Relaxed structures from a DFT study of one Cl2 molecule in amorphous silicon oxycarbide with 9% C and no H (modelled as Si42C10O64)

They can include metastable forms, forms that only their symmetry keeps from distorting, and reference structures, such as a clean host or a free molecule. Many lattices were held, and may come from another functional. Learned potentials proposed many of the starting structures, and made any amorphous part.

A cell of the film with one added Cl2 (10 C, 2 Cl, 64 O and 42 Si atoms), relaxed in r2SCAN+rVV10:
118
Lattice="12.1767 0.158 0.2167 0.1586 11.6059 -0.4266 0.2166 -0.4225 12.1184" pbc="T T T"
Si 0.819 10.433 -0.282
Si 2.38 4.025 0.133
O 7.201 9.419 0.179
Si 4.476 5.991 0.288
C 4.896 7.811 0.528
C 3.723 2.773 0.57
Si 3.103 8.559 0.641
Si 11.934 4.806 0.837
Si 5.453 3.274 0.937
O 3.476 0.114 1.028
O 6.452 1.964 1.018
O 10.755 5.876 1.02
C 11.396 3.024 1.133
C 1.684 7.415 1.114
Si 9.45 2.841 1.224
O 0.529 10.066 1.27
C 8.346 4.475 1.402
Si 7.714 9.847 1.625
O 7.561 11.413 1.597
C 1.292 4.506 1.682
Si 3.15 1.51 1.79
O 3.805 5.719 1.835
O 3.13 9.596 1.887
Si 9.555 5.641 2.029
Si 0.57 8.617 1.989
O 9.257 9.655 2.049
O 1.583 1.711 2.184
O 11.288 8.113 2.236
Si 7.29 1.353 2.299
Si 2.225 6.024 2.281
Si 5.746 7.716 2.305
Si 0.531 2.942 2.389
O 8.939 7.062 2.42
O 8.775 2.005 2.473
O 5.719 3.842 2.466
O 6.401 6.275 2.589
O 6.9 8.83 2.575
Si 7.015 4.769 2.732
Si 9.818 8.361 2.803
O 5.227 10.8 2.94
O 3.924 1.532 3.216
Si 4.054 9.704 3.187
O 10.222 4.91 3.331
O 4.633 8.196 3.412
O 0.946 8.823 3.556
O 6.485 1.436 3.713
O 2.022 6.498 3.858
Si 5.082 0.703 3.991
O 12.256 3.086 4.17
O 7.738 4.53 4.176
O 9.793 8.419 4.412
O 3.156 10.275 4.371
Si 9.298 4.599 4.644
Si 1.137 7.656 4.663
O 9.874 3.218 5.27
O 11.903 7.11 5.272
Si 10.311 7.343 5.508
Si 3.499 11.354 5.532
O 4.734 0.484 5.573
Si 11.461 2.974 5.586
O 9.532 5.911 5.559
O 2.196 0.883 5.967
O 1.711 8.403 6.001
O 11.802 1.577 6.352
Cl 5.641 3.338 6.406
Cl 7.239 2.18 6.523
O 11.821 4.138 6.663
O 9.965 8.006 6.919
O 3.367 10.414 6.861
O 0.835 10.885 6.936
Si 0.916 0.861 6.966
Si 1.918 9.645 7.054
Si 11.171 4.531 8.109
O 1.364 1.814 8.204
O 11.321 6.136 8.217
O 9.617 4.025 8.264
Si 10.351 7.415 8.361
O 1.857 9.036 8.542
O 2.385 4.33 8.804
O 11.053 8.689 9.06
Si 1.354 3.101 9.227
O 7.076 3.383 9.203
O 4.978 4.934 9.202
O 9.049 6.878 9.169
O 3.365 6.958 9.222
O 12.017 3.833 9.29
Si 8.69 3.274 9.37
O 9.156 1.715 9.452
Si 3.445 5.338 9.555
Si 2.319 8.113 9.77
O 4.675 2.465 9.979
Si 5.716 3.733 10.017
O 9.896 10.934 10.065
O 6.884 7.824 10.215
O 1.152 7.154 10.402
Si 10.583 9.492 10.378
O 3.642 0.132 10.592
Si 8.428 7.399 10.566
Si 9.906 0.928 10.653
O 11.49 1.296 10.658
O 8.912 3.971 10.819
Si 3.578 1.716 10.935
C 1.83 2.447 10.917
O 5.326 9.801 11.028
O 9.508 8.51 11.084
C 2.676 9.193 11.276
O 11.897 9.706 11.256
Si 3.918 10.552 11.268
O 0.519 4.919 11.361
C 3.187 5.189 11.379
Si 6.122 8.479 11.498
Si 0.383 1.453 11.633
Si 1.579 6.142 11.605
O 8.253 6.269 11.72
C 6.07 4.263 11.82
Si 7.93 4.681 11.923
O 0.979 0.008 12.102
O 9.299 1.469 12.059

A cell of the film with one added Cl2 (10 C, 2 Cl, 64 O and 42 Si atoms), relaxed in r2SCAN+rVV10:
118
Lattice="11.4653 -0.0098 0.0348 -0.0104 11.7536 -0.1837 0.0364 -0.1831 11.8966" pbc="T T T"
Si 0.858 6.267 -0.06
Si 11.258 8.873 -0.098
O 1.066 7.875 -0.024
Si 8.119 8.598 0.115
O 3.342 0.613 0.288
Si 2.539 3.956 0.338
Si 5.298 9.465 0.253
O 0.178 10.33 0.418
O 9.246 5.42 0.533
Si 5.565 3.942 0.601
O 1.115 3.336 0.83
Si 8.704 3.953 0.959
C 9.782 8.255 0.955
O 3.905 9.23 1.101
C 6.903 9.499 1.213
Si 9.975 6.468 1.541
C 3.887 3.927 1.598
C 7.866 1.15 1.679
C 0.261 5.882 1.674
C 7.018 4.073 1.787
Si 3.125 0.206 1.854
O 4.111 6.78 1.938
Si 0.352 10.884 1.912
O 11.155 0.589 2.024
Si 0.154 3.961 2.006
Si 7.479 11.166 2.01
C 9.928 3.238 2.131
O 1.937 10.975 2.143
O 9.065 10.804 2.205
O 4.538 11.412 2.203
Si 9.779 1.37 2.374
Si 3.74 8.289 2.416
O 6.786 6.857 2.485
Si 9.623 9.306 2.519
O 2.831 1.551 2.651
Si 6.955 2.468 2.744
Si 6.856 8.451 2.731
Si 3.885 5.399 2.754
O 2.143 8.114 2.864
Si 3.899 2.686 3.036
O 9.343 6.208 3.032
O 11.13 9.778 2.991
Si 6.726 5.367 3.133
Si 1.222 6.723 3.125
O 5.421 2.117 3.191
O 0.826 3.555 3.449
O 8.375 8.717 3.423
C 5.228 8.954 3.541
O 6.714 11.283 3.485
O 5.21 5.015 3.595
Si 5.154 10.786 3.558
O 9.88 1.551 4.05
Si 9.426 3.136 3.955
C 2.48 5.679 3.975
O 7.8 2.898 4.084
O 0.033 6.785 4.275
O 3.251 3.162 4.476
Si 10.073 6.013 4.483
Si 1.879 4.055 4.574
O 7.413 5.432 4.606
O 10.019 4.39 4.807
O 4.162 11.225 4.769
O 4.586 6.975 5.12
Si 5.479 8.278 5.239
Si 3.076 6.601 5.461
O 9.325 6.743 5.703
O 6.943 7.788 5.715
Si 7.745 6.389 5.864
O 2.149 7.906 5.873
O 1.138 4.106 6.032
Si 4.127 10.649 6.289
O 4.958 9.266 6.388
O 3.382 5.772 6.834
O 2.661 10.301 6.885
O 7.502 5.599 7.238
Si 1.973 8.854 7.211
O 5.008 -0.04 7.271
Cl 11.109 1.236 7.286
Si 0.887 4.443 7.606
Cl 9.176 1.504 7.668
O 0.453 9.172 7.677
O 1.246 5.993 8.031
O 10.828 4.539 8.201
Si 2.814 6.367 8.239
O 1.911 3.49 8.449
O 2.817 7.991 8.36
O 10.293 7.296 8.509
O 9.478 10.041 8.602
Si 5.786 0.048 8.656
O 6.606 1.441 8.671
Si 10.656 8.871 8.712
O 4.573 3.083 8.85
Si 7.465 5.343 8.83
O 6.868 10.634 8.77
Si 10.428 5.81 9.206
O 7.016 3.864 9.251
Si 3.222 3.781 9.365
O 3.448 5.421 9.382
O 6.366 6.387 9.412
Si 5.994 2.675 9.539
O 8.887 5.509 9.563
Si 8.259 10.53 9.625
O 4.554 0.214 9.719
O 11.089 8.962 10.247
O 11.36 5.787 10.579
O 8.249 9.278 10.65
O 8.293 0.162 10.748
O 3.02 3.102 10.828
Si 6.083 6.591 10.991
O 5.237 7.979 11.147
Si 4.76 0.468 11.31
C 5.908 2.058 11.374
O 5.433 10.766 11.495
O 8.628 2.759 11.556
O 5.548 5.144 11.57
Si 7.724 1.392 11.728
O 7.495 6.97 11.692
O 2.304 5.32 11.757

A cell of the film with one added Cl2 (10 C, 2 Cl, 64 O and 42 Si atoms), relaxed in r2SCAN+rVV10:
118
Lattice="11.4653 -0.0098 0.0348 -0.0104 11.7536 -0.1837 0.0364 -0.1831 11.8966" pbc="T T T"
Si 0.858 6.267 -0.062
Si 11.259 8.873 -0.099
O 1.067 7.876 -0.024
Si 8.117 8.59 0.116
O 3.344 0.616 0.292
Si 2.541 3.957 0.336
Si 5.297 9.464 0.253
O 0.175 10.331 0.417
O 9.25 5.414 0.527
Si 5.563 3.939 0.598
O 1.123 3.337 0.839
Si 8.707 3.947 0.954
C 9.782 8.252 0.952
O 3.905 9.228 1.101
C 6.903 9.497 1.212
Si 9.975 6.465 1.536
C 3.888 3.926 1.597
C 7.864 1.148 1.681
C 0.262 5.882 1.672
C 7.02 4.071 1.781
Si 3.125 0.205 1.856
O 4.11 6.778 1.937
Si 0.354 10.881 1.912
O 11.158 0.586 2.031
Si 0.157 3.961 2.007
Si 7.478 11.163 2.011
C 9.931 3.235 2.125
O 1.938 10.971 2.142
O 9.065 10.803 2.205
O 4.538 11.41 2.206
Si 9.78 1.366 2.374
Si 3.74 8.288 2.415
O 6.785 6.855 2.482
Si 9.622 9.303 2.517
O 2.83 1.549 2.656
Si 6.954 2.467 2.742
Si 6.855 8.449 2.731
Si 3.886 5.397 2.754
O 2.143 8.114 2.863
Si 3.898 2.685 3.036
O 9.342 6.206 3.027
O 11.13 9.773 2.989
Si 6.728 5.366 3.129
Si 1.222 6.723 3.124
O 5.42 2.117 3.191
O 8.375 8.714 3.421
O 0.823 3.558 3.453
C 5.227 8.95 3.542
O 6.713 11.278 3.487
O 5.213 5.013 3.592
Si 5.152 10.782 3.561
Si 9.426 3.139 3.948
C 2.481 5.68 3.976
O 9.88 1.555 4.05
O 7.801 2.902 4.079
O 0.032 6.786 4.273
O 3.25 3.164 4.476
Si 10.072 6.014 4.479
Si 1.878 4.056 4.577
O 7.414 5.435 4.604
O 10.018 4.392 4.801
O 4.159 11.221 4.772
O 4.594 6.969 5.127
Si 5.48 8.277 5.241
Si 3.079 6.602 5.46
O 9.326 6.744 5.7
O 6.947 7.791 5.715
Si 7.746 6.391 5.863
O 2.159 7.911 5.872
O 1.132 4.105 6.034
Si 4.13 10.651 6.294
O 4.957 9.266 6.389
O 3.378 5.769 6.832
O 2.668 10.304 6.904
O 7.503 5.602 7.237
Si 1.978 8.852 7.215
O 5.013 -0.037 7.271
Si 0.893 4.465 7.605
O 0.456 9.162 7.674
O 1.251 6.011 8.037
O 10.831 4.55 8.194
Si 2.824 6.37 8.242
O 1.91 3.505 8.445
O 2.83 7.994 8.361
O 10.285 7.302 8.511
O 9.479 10.051 8.606
Si 5.793 0.047 8.657
O 6.62 1.429 8.686
Si 10.657 8.878 8.712
O 4.573 3.072 8.848
Si 7.463 5.344 8.829
O 6.864 10.619 8.765
Si 10.426 5.817 9.205
O 7.013 3.866 9.252
Si 3.226 3.777 9.361
O 3.458 5.418 9.38
O 6.367 6.389 9.412
Cl 1.192 0.416 9.464
Si 6 2.666 9.533
O 8.887 5.506 9.562
Si 8.25 10.518 9.628
O 4.553 0.203 9.717
Cl 11.153 1.481 10.225
O 11.091 8.962 10.246
O 11.359 5.79 10.577
O 8.247 9.261 10.644
O 8.262 0.145 10.754
O 3.019 3.103 10.826
Si 6.081 6.588 10.991
O 5.236 7.977 11.147
Si 4.757 0.466 11.307
C 5.906 2.058 11.374
O 5.431 10.765 11.496
O 8.637 2.742 11.552
O 5.544 5.142 11.568
Si 7.712 1.383 11.731
O 7.492 6.962 11.697
O 2.304 5.321 11.753

A cell of the film with one added Cl2 (10 C, 2 Cl, 64 O and 42 Si atoms), relaxed in r2SCAN+rVV10:
118
Lattice="11.4653 -0.0098 0.0348 -0.0104 11.7536 -0.1837 0.0364 -0.1831 11.8966" pbc="T T T"
Si 0.855 6.267 -0.064
Si 11.259 8.876 -0.092
O 1.065 7.875 -0.028
Si 8.117 8.596 0.119
O 3.343 0.623 0.298
Si 2.536 3.954 0.33
Si 5.296 9.469 0.256
O 0.184 10.329 0.43
O 9.245 5.424 0.53
Si 5.562 3.944 0.596
O 1.112 3.336 0.826
Si 8.702 3.956 0.953
C 9.782 8.257 0.959
O 3.902 9.235 1.103
C 6.901 9.5 1.215
Si 9.974 6.47 1.54
C 3.883 3.928 1.593
C 7.864 1.151 1.674
C 0.261 5.885 1.671
C 7.016 4.077 1.781
Si 3.127 0.207 1.861
O 4.105 6.783 1.935
Si 0.351 10.887 1.924
O 11.153 0.592 2.026
Si 0.153 3.965 2.001
Si 7.477 11.168 2.009
C 9.927 3.24 2.124
O 9.064 10.807 2.204
O 1.937 10.979 2.153
O 4.538 11.412 2.209
Si 9.774 1.371 2.367
Si 3.737 8.291 2.416
O 6.785 6.859 2.481
Si 9.62 9.309 2.523
O 2.831 1.547 2.674
Si 6.953 2.472 2.736
Si 6.853 8.453 2.732
Si 3.88 5.401 2.752
O 2.139 8.119 2.863
Si 3.901 2.693 3.034
O 9.342 6.209 3.031
O 11.125 9.781 3.001
Si 6.725 5.369 3.128
Si 1.22 6.727 3.125
O 5.42 2.119 3.183
O 0.828 3.565 3.443
O 8.372 8.72 3.425
C 5.225 8.951 3.543
O 6.714 11.282 3.486
O 5.208 5.02 3.589
Si 5.155 10.783 3.564
Si 9.42 3.141 3.945
O 9.86 1.553 4.042
C 2.479 5.685 3.977
O 7.794 2.908 4.077
O 0.031 6.788 4.274
O 3.261 3.182 4.472
Si 10.072 6.013 4.482
Si 1.877 4.057 4.577
O 7.412 5.435 4.602
O 10.017 4.389 4.801
O 4.164 11.222 4.776
O 4.59 6.974 5.138
Si 5.481 8.28 5.243
Cl 1.245 0.819 5.334
Si 3.075 6.602 5.464
O 9.326 6.738 5.705
O 6.95 7.792 5.709
Si 7.744 6.39 5.861
O 2.153 7.907 5.883
O 1.128 4.118 6.031
Si 4.135 10.654 6.301
O 4.975 9.275 6.39
O 3.371 5.76 6.832
Cl 11.41 0.839 6.864
O 2.684 10.289 6.92
O 7.494 5.603 7.235
Si 1.984 8.848 7.228
O 5.018 -0.031 7.273
Si 0.886 4.45 7.607
O 0.464 9.169 7.691
O 1.247 5.995 8.046
O 10.825 4.54 8.2
Si 2.819 6.357 8.243
O 1.902 3.484 8.445
O 2.83 7.979 8.371
O 10.29 7.303 8.514
O 9.482 10.055 8.606
Si 5.793 0.053 8.661
O 6.626 1.433 8.688
Si 10.659 8.877 8.718
O 4.57 3.061 8.843
Si 7.457 5.349 8.828
O 6.866 10.626 8.776
Si 10.424 5.814 9.205
O 7.003 3.873 9.251
Si 3.221 3.764 9.357
O 3.456 5.402 9.377
O 6.363 6.397 9.411
Si 5.997 2.668 9.532
O 8.882 5.512 9.557
Si 8.256 10.526 9.631
O 4.556 0.208 9.722
O 11.083 8.973 10.255
O 11.352 5.788 10.579
O 8.299 0.165 10.742
O 8.251 9.275 10.653
O 3.016 3.094 10.824
Si 6.08 6.595 10.991
O 5.234 7.984 11.149
Si 4.758 0.473 11.311
C 5.906 2.062 11.373
O 5.432 10.773 11.503
O 8.627 2.761 11.552
O 5.543 5.149 11.569
Si 7.721 1.394 11.723
O 2.299 5.318 11.747
O 7.493 6.971 11.693

A cell of the film with one added Cl2 (10 C, 2 Cl, 64 O and 42 Si atoms), relaxed in r2SCAN+rVV10:
118
Lattice="11.4653 -0.0098 0.0348 -0.0104 11.7536 -0.1837 0.0364 -0.1831 11.8966" pbc="T T T"
Si 0.859 6.257 -0.066
Si 11.261 8.867 -0.098
O 1.066 7.864 -0.037
Si 8.12 8.598 0.127
O 3.339 0.615 0.3
Si 2.543 3.953 0.338
Si 5.302 9.471 0.26
O 0.201 10.318 0.413
O 9.247 5.428 0.524
Si 5.566 3.943 0.604
O 1.117 3.335 0.826
Si 8.704 3.96 0.951
C 9.786 8.258 0.959
O 3.908 9.235 1.106
C 6.905 9.5 1.223
Si 9.976 6.471 1.536
C 3.89 3.929 1.6
C 7.871 1.152 1.673
C 0.261 5.882 1.67
C 7.022 4.077 1.789
Si 3.127 0.21 1.866
O 4.112 6.784 1.941
Si 0.356 10.887 1.904
O 11.154 0.588 1.985
Si 0.157 3.964 1.999
Si 7.483 11.17 2.012
C 9.931 3.247 2.116
O 9.068 10.807 2.21
O 1.937 10.983 2.155
O 4.54 11.415 2.215
Si 9.79 1.38 2.35
Si 3.743 8.293 2.418
O 6.786 6.861 2.494
Si 9.626 9.31 2.523
O 2.839 1.556 2.663
Si 6.966 2.47 2.744
Si 6.858 8.455 2.741
Si 3.885 5.401 2.755
O 2.144 8.119 2.862
Si 3.909 2.69 3.041
O 9.338 6.217 3.025
O 11.133 9.787 2.99
Si 6.727 5.369 3.134
Si 1.222 6.729 3.12
O 5.432 2.123 3.195
O 0.833 3.553 3.44
O 8.38 8.722 3.431
C 5.229 8.956 3.549
O 6.719 11.285 3.49
O 5.21 5.02 3.596
Si 5.157 10.788 3.568
Si 9.446 3.14 3.947
O 9.924 1.562 4.02
C 2.475 5.681 3.975
O 7.822 2.889 4.08
O 0.029 6.806 4.264
O 3.258 3.171 4.479
Si 10.073 6.026 4.472
Si 1.879 4.052 4.57
O 7.416 5.426 4.608
O 10.037 4.405 4.785
O 4.168 11.228 4.781
O 4.581 6.976 5.13
Si 5.476 8.277 5.245
Si 3.069 6.601 5.46
O 9.325 6.744 5.7
O 6.943 7.784 5.714
Si 7.746 6.385 5.864
O 2.141 7.903 5.875
O 1.132 4.088 6.028
Si 4.127 10.649 6.3
O 4.964 9.268 6.395
Cl 8.625 0.409 6.538
O 3.367 5.764 6.831
O 2.66 10.294 6.89
Cl 9.389 2.131 7.161
O 7.504 5.601 7.24
Si 1.966 8.851 7.214
O 5.003 -0.042 7.287
Si 0.891 4.441 7.597
O 0.445 9.165 7.68
O 1.236 5.989 8.031
O 10.823 4.523 8.185
Si 2.806 6.362 8.238
O 1.897 3.482 8.45
O 2.809 7.984 8.362
O 10.287 7.283 8.509
O 9.464 10.023 8.61
Si 5.779 0.043 8.674
O 6.603 1.427 8.709
Si 10.647 8.86 8.714
O 4.563 3.07 8.846
Si 7.459 5.341 8.832
O 6.844 10.612 8.797
Si 10.426 5.797 9.203
O 6.995 3.87 9.255
Si 3.215 3.769 9.362
O 3.439 5.41 9.377
O 6.373 6.396 9.417
Si 5.985 2.669 9.543
O 8.888 5.486 9.559
Si 8.247 10.522 9.633
O 4.54 0.202 9.734
O 11.082 8.952 10.248
O 11.364 5.766 10.57
O 8.296 0.166 10.737
O 8.249 9.28 10.665
O 3.017 3.096 10.828
Si 6.086 6.595 10.996
O 5.241 7.985 11.152
Si 4.755 0.471 11.319
C 5.901 2.063 11.382
O 8.622 2.764 11.55
O 5.44 10.776 11.512
O 5.549 5.149 11.574
Si 7.721 1.394 11.721
O 7.497 6.971 11.701
O 2.309 5.317 11.757

A cell of the film with one added Cl2 (10 C, 2 Cl, 64 O and 42 Si atoms), relaxed in r2SCAN+rVV10:
118
Lattice="11.4653 -0.0098 0.0348 -0.0104 11.7536 -0.1837 0.0364 -0.1831 11.8966" pbc="T T T"
Si 0.882 6.276 -0.06
Si 11.295 8.885 -0.085
O 1.1 7.883 -0.027
Si 8.153 8.609 0.12
O 3.371 0.621 0.3
Si 2.571 3.966 0.347
Si 5.33 9.481 0.26
O 0.228 10.335 0.439
O 9.277 5.433 0.542
Si 5.595 3.955 0.602
O 1.15 3.343 0.843
Si 8.733 3.964 0.96
C 9.817 8.268 0.964
O 3.936 9.248 1.107
C 6.936 9.509 1.217
Si 10.008 6.48 1.549
C 3.921 3.946 1.604
C 7.892 1.159 1.671
C 0.295 5.895 1.678
C 7.048 4.083 1.789
Si 3.161 0.219 1.869
O 4.14 6.795 1.933
Si 0.394 10.896 1.931
O 11.191 0.6 2.029
Si 0.186 3.975 2.012
Si 7.509 11.175 2.007
C 9.96 3.241 2.128
O 9.1 10.822 2.203
O 1.976 10.989 2.168
O 4.577 11.426 2.21
Si 9.802 1.369 2.354
Si 3.772 8.303 2.417
O 6.83 6.866 2.482
Si 9.656 9.322 2.525
O 2.864 1.568 2.661
Si 6.982 2.477 2.741
Si 6.89 8.46 2.734
Si 3.919 5.417 2.757
O 2.173 8.132 2.866
Si 3.929 2.705 3.04
O 9.378 6.216 3.04
O 11.158 9.797 3.009
Si 6.763 5.379 3.133
Si 1.258 6.739 3.133
O 5.45 2.133 3.194
O 8.408 8.735 3.427
O 0.852 3.587 3.461
C 5.262 8.954 3.542
O 6.752 11.288 3.485
O 5.245 5.047 3.602
Si 5.192 10.788 3.562
Si 9.455 3.141 3.945
O 9.894 1.543 4.039
C 2.521 5.7 3.98
O 7.833 2.898 4.081
O 0.067 6.788 4.28
O 3.286 3.197 4.474
Si 10.111 6.012 4.489
Si 1.91 4.083 4.586
O 7.456 5.429 4.604
O 10.052 4.386 4.804
O 4.203 11.226 4.77
O 4.62 6.998 5.174
Si 5.527 8.293 5.246
Cl 0.586 0.98 5.507
Si 3.112 6.594 5.481
O 9.366 6.731 5.716
O 6.996 7.791 5.692
Si 7.782 6.388 5.862
O 2.157 7.869 5.903
O 1.171 4.181 6.048
Si 4.173 10.66 6.294
O 5.067 9.314 6.387
Cl 2.153 1.257 6.703
O 3.412 5.748 6.849
O 2.736 10.232 6.894
O 7.519 5.61 7.238
Si 2.019 8.822 7.239
O 5.028 -0.011 7.283
Si 0.925 4.515 7.624
O 0.506 9.166 7.714
O 1.298 6.049 8.077
O 10.857 4.592 8.19
Si 2.883 6.371 8.261
O 2.904 7.99 8.378
O 1.91 3.563 8.51
O 10.3 7.323 8.533
O 9.513 10.067 8.609
Si 5.817 0.06 8.665
O 6.646 1.443 8.69
Si 10.688 8.893 8.73
O 4.578 3.059 8.843
Si 7.477 5.358 8.83
O 6.894 10.637 8.776
O 7.009 3.886 9.249
Si 10.438 5.835 9.219
Si 3.256 3.796 9.387
O 3.526 5.427 9.4
O 6.392 6.414 9.414
Si 6.012 2.675 9.533
O 8.9 5.51 9.565
Si 8.286 10.541 9.631
O 4.581 0.216 9.729
O 11.113 8.992 10.266
O 11.368 5.802 10.591
O 8.327 0.179 10.741
O 8.283 9.291 10.656
O 3.067 3.106 10.846
Si 6.115 6.608 10.995
O 5.268 7.994 11.155
Si 4.786 0.48 11.317
C 5.932 2.072 11.376
O 5.471 10.784 11.507
O 8.654 2.774 11.555
O 5.582 5.161 11.576
Si 7.747 1.406 11.72
O 2.323 5.322 11.745
O 7.53 6.983 11.692

A cell of the film with one added Cl2 (10 C, 2 Cl, 64 O and 42 Si atoms), relaxed in r2SCAN+rVV10:
118
Lattice="11.4653 -0.0098 0.0348 -0.0104 11.7536 -0.1837 0.0364 -0.1831 11.8966" pbc="T T T"
Si 0.828 6.286 -0.052
Si 11.236 8.875 -0.083
O 1.053 7.891 0.023
Si 8.115 8.576 0.136
Si 5.289 9.451 0.245
O 3.324 0.562 0.265
Si 2.487 3.963 0.334
O 0.098 10.349 0.427
O 9.227 5.418 0.528
Si 5.534 3.939 0.587
O 1.069 3.343 0.843
Si 8.672 3.956 0.954
C 9.767 8.239 0.975
O 3.892 9.215 1.086
C 6.888 9.482 1.212
Si 9.949 6.46 1.547
C 3.85 3.939 1.558
C 7.856 1.14 1.686
C 0.23 5.885 1.678
Si 3.094 0.168 1.833
C 6.989 4.07 1.77
O 4.081 6.769 1.936
Si 0.312 10.882 1.926
Si 0.102 3.971 2.009
Si 7.463 11.154 2.007
O 11.132 0.596 2.068
C 9.88 3.243 2.138
O 1.902 10.944 2.124
O 9.046 10.787 2.211
O 4.493 11.385 2.224
Si 9.749 1.375 2.392
Si 3.717 8.281 2.405
O 6.758 6.842 2.477
Si 9.6 9.291 2.534
O 2.78 1.535 2.587
Si 6.917 2.459 2.714
Si 6.833 8.436 2.728
Si 3.845 5.389 2.754
Si 3.848 2.679 2.937
O 2.118 8.121 2.857
O 9.308 6.192 3.033
O 11.105 9.769 3.009
O 5.368 2.095 3.081
Si 6.691 5.351 3.12
Si 1.185 6.739 3.126
O 8.347 8.702 3.431
O 0.737 3.57 3.466
C 5.209 8.935 3.532
O 6.693 11.274 3.476
O 5.179 4.973 3.566
Si 5.14 10.764 3.566
Si 9.367 3.145 3.958
C 2.431 5.693 3.973
O 9.829 1.565 4.069
O 7.735 2.89 4.077
O 3.183 3.208 4.332
O 11.458 6.783 4.312
Si 1.822 4.075 4.55
Si 10.035 6.013 4.486
O 7.37 5.417 4.6
O 9.961 4.391 4.822
O 4.191 11.186 4.809
O 4.56 6.907 5.03
Si 5.434 8.216 5.211
Si 3.051 6.606 5.456
O 9.282 6.741 5.703
O 6.896 7.757 5.72
Si 7.708 6.364 5.863
O 2.154 7.93 5.877
O 1.129 4.107 6.038
Cl 5.258 2.468 6.135
Si 4.151 10.583 6.318
O 4.818 9.113 6.377
Cl 3.463 1.855 6.701
O 3.39 5.809 6.844
O 2.669 10.336 6.929
O 5.207 11.462 7.106
O 7.481 5.556 7.229
Si 1.982 8.88 7.22
Si 0.883 4.495 7.605
O 0.458 9.193 7.673
O 1.239 6.047 8.006
O 10.821 4.577 8.192
Si 2.809 6.406 8.246
O 2.813 8.024 8.38
O 1.879 3.557 8.492
O 10.277 7.325 8.497
O 9.523 10.082 8.639
Si 5.84 -0.019 8.712
O 6.604 1.401 8.725
Si 10.676 8.888 8.72
Si 7.457 5.317 8.825
O 6.913 10.585 8.885
O 4.598 3.174 8.966
Si 10.412 5.844 9.2
O 7.065 3.826 9.258
Si 3.204 3.828 9.405
O 3.42 5.468 9.406
O 6.347 6.355 9.397
Si 6.015 2.659 9.569
O 8.874 5.534 9.554
O 4.551 0.171 9.707
Si 8.319 10.528 9.69
O 11.132 8.938 10.25
O 11.34 5.829 10.575
O 8.339 9.271 10.698
O 8.346 0.169 10.783
O 2.951 3.095 10.832
Si 6.07 6.581 10.973
O 5.23 7.974 11.126
Si 4.747 0.446 11.299
C 5.899 2.037 11.389
O 5.439 10.759 11.505
O 8.611 2.758 11.557
O 5.53 5.139 11.555
Si 7.722 1.385 11.743
O 7.481 6.963 11.676
O 2.263 5.326 11.751

A cell of the film with one added Cl2 (10 C, 2 Cl, 64 O and 42 Si atoms), relaxed in r2SCAN+rVV10:
118
Lattice="11.471 -0.129 0.153 -0.1281 11.8684 0.2918 0.1527 0.2932 11.757" pbc="T T T"
Si 3.9 5.398 0.276
O 10.355 5.006 0.423
O 3.356 6.896 0.434
O 7.369 7.141 0.363
Si 11.148 6.376 0.526
Cl 9.563 10.718 1.04
O 10.107 7.514 1.069
Si 3.745 8.259 1.205
O 6.793 0.244 1.38
O 8.414 3.7 1.433
O 0.855 6.331 1.454
O 4.148 4.664 1.715
O 5.29 8.083 1.744
Si 6.773 7.369 1.86
O 2.548 8.284 2.336
Si 8.256 4.665 2.745
Si 1.311 7.227 2.705
Si 9.703 7.355 2.652
C 6.648 5.714 2.784
O 9.488 5.732 2.874
Si 5.094 4.768 3.053
C 8.037 8.041 3.224
Si 6.816 11.744 3.26
O 8.243 10.934 3.402
C 11.29 7.972 3.543
O 0.035 11.444 3.527
O 5.515 3.319 3.649
O 5.616 10.633 3.598
O 1.791 6.059 3.733
O 8.453 3.595 3.948
Si 0.029 9.886 4.029
O 10.284 1.527 4.154
Si 6.856 6.869 4.219
O 4.269 5.497 4.273
Si 8.383 9.546 4.303
Si 0.084 0.704 4.44
C 7.155 1.117 4.48
O 5.625 7.941 4.468
Si 8.818 2.164 4.615
O 4.221 1.345 4.693
O 1.587 1.264 4.76
Si 2.95 6.206 4.84
Si 5.59 9.547 4.84
Si 5.577 2.244 4.869
O 1.454 9.901 4.911
O 3.028 7.806 5.106
C 9.977 9.477 5.215
Si 10.674 7.701 5.328
O 7.119 5.923 5.52
O 9.678 6.429 5.616
Si 2.925 1.262 5.682
C 7.148 9.827 5.712
Si 1.98 8.753 5.928
O 4.431 9.945 5.902
O 9.152 2.56 6.148
Si 7.185 11.645 6.144
O 2.456 5.599 6.263
O 11.12 11.73 6.324
O 5.372 2.996 6.384
Si 8.357 6.119 6.544
C 0.497 7.839 6.48
Si 9.911 10.688 6.609
O 2.865 2.57 6.658
O 8.658 11.705 6.835
O 6.096 0.105 6.855
Si 1.271 6.267 7.149
O 3.242 11.992 7.099
O 8.064 7.568 7.211
Si 7.064 8.806 7.285
O 11.506 5.097 7.373
O 5.516 8.216 7.444
O 2.733 9.003 7.366
Si 4.311 9.325 7.451
Si 4.171 2.911 7.584
Si 8.996 2.955 7.676
C 8.686 4.833 7.849
O 10.091 9.746 7.906
Si 4.614 11.967 8.049
Si 11.008 8.429 8.074
O 7.753 2.078 8.251
Si 10.307 5.522 8.398
O 10.319 2.584 8.585
O 3.565 4.018 8.644
O 1.841 6.665 8.635
O 10.203 7.124 8.635
O 7.349 9.674 8.652
C 4.835 1.594 8.791
O 0.563 9.04 9.043
C 4.632 10.381 8.985
Si 6.511 2.29 9.274
O 6.327 3.927 9.274
Si 7.595 4.952 9.36
O 7.207 6.507 9.559
O 1.197 3.321 9.666
Si 1.486 7.875 9.677
O 10.779 4.861 9.765
Si 6.234 9.935 9.814
Si 11.069 3.266 9.864
Si 2.723 3.739 10.027
O 2.731 8.738 10.15
Si 3.875 1.092 10.355
Si 3.424 10.163 10.432
O 5.848 8.506 10.502
O 2.736 11.665 10.454
O 7.027 1.73 10.725
O 8.348 4.506 10.708
O 0.591 7.215 10.807
O 3.179 2.432 10.871
Si 6.507 7.093 10.882
O 6.727 10.969 10.991
O 2.991 4.951 11.064
Cl 10.65 10.547 11.1
O 10.324 2.881 11.274
O 5.503 5.909 11.338
O 4.878 0.599 11.529
Si 6.484 0.451 11.577
Si 9.442 4.156 11.838
O 3.88 9.862 11.996
